Relaxed point defects in CoAl (Pm-3m)

Each is one defect in a periodic cell, named by the atoms that it adds and removes. Nearby atoms may have rearranged, and its site needn't be the most stable one. Unless it was free, the lattice is the bulk crystal's, which may come from another functional.

One Al vacancy (Al31Co32, net moment 1.9 μB), relaxed in r2SCAN:
63
Lattice="-5.7644 5.6188 5.6188 -5.7644 5.6188 -5.6188 -5.7644 -5.6188 -5.6188" pbc="T T T"
Al -10.138 -1.354 -9.87
Co -11.509 0.011 -8.399
Co -8.661 -0.008 -8.438
Al -10.079 1.404 -7.028
Co -8.624 -2.826 -5.619
Co -8.644 -0.004 -5.616
Co -14.425 2.826 -5.619
Co -11.527 2.807 -5.619
Co -8.636 2.815 -5.621
Al -7.148 -4.258 -4.258
Co -4.367 -4.252 -4.251
Al -7.208 -1.406 -4.211
Al -10.083 1.405 -4.216
Al -7.208 1.4 -4.212
Al -12.964 4.208 -4.208
Al -10.086 4.21 -4.213
Al -7.172 4.238 -4.249
Co -5.757 -2.828 -2.828
Co -8.66 -0.001 -2.793
Co -5.763 0 -2.811
Co -11.526 2.796 -2.799
Co -8.646 2.806 -2.812
Co -5.761 2.819 -2.822
Co -11.526 5.616 -2.81
Co -8.624 5.619 -2.825
Al -7.203 -1.409 -1.409
Al -4.324 -1.408 -1.407
Al -10.138 1.367 -1.354
Al -7.2 1.411 -1.411
Al -4.322 1.406 -1.409
Al -12.967 4.208 -1.406
Al -10.081 4.214 -1.413
Al -7.202 4.213 -1.411
Al -4.317 4.206 -1.405
Al -12.972 7.017 -1.409
Al -10.082 7.02 -1.411
Al -7.208 7.027 -1.406
Co -8.632 0.016 0.016
Co -5.764 -0.001 -0.001
Co -2.918 -0.003 -0.003
Co -11.509 2.839 0.012
Co -8.661 2.8 -0.008
Co -5.762 2.808 -0.002
Co -11.527 5.613 -0.002
Co -8.644 5.621 -0.004
Co -5.763 5.617 -0.006
Co -11.529 8.382 -0.002
Al -7.207 1.408 1.408
Al -4.32 1.405 1.405
Al -10.079 4.209 1.404
Al -7.207 4.209 1.398
Al -4.318 4.208 1.401
Al -10.083 7.021 1.405
Al -7.208 7.026 1.4
Co -8.657 2.796 2.796
Co -5.763 2.813 2.814
Co -2.88 2.805 2.805
Co -8.636 5.616 2.816
Co -5.765 5.617 2.764
Co -8.646 8.425 2.806
Al -7.169 4.243 4.243
Al -4.366 4.235 4.235
Al -7.172 6.988 4.238
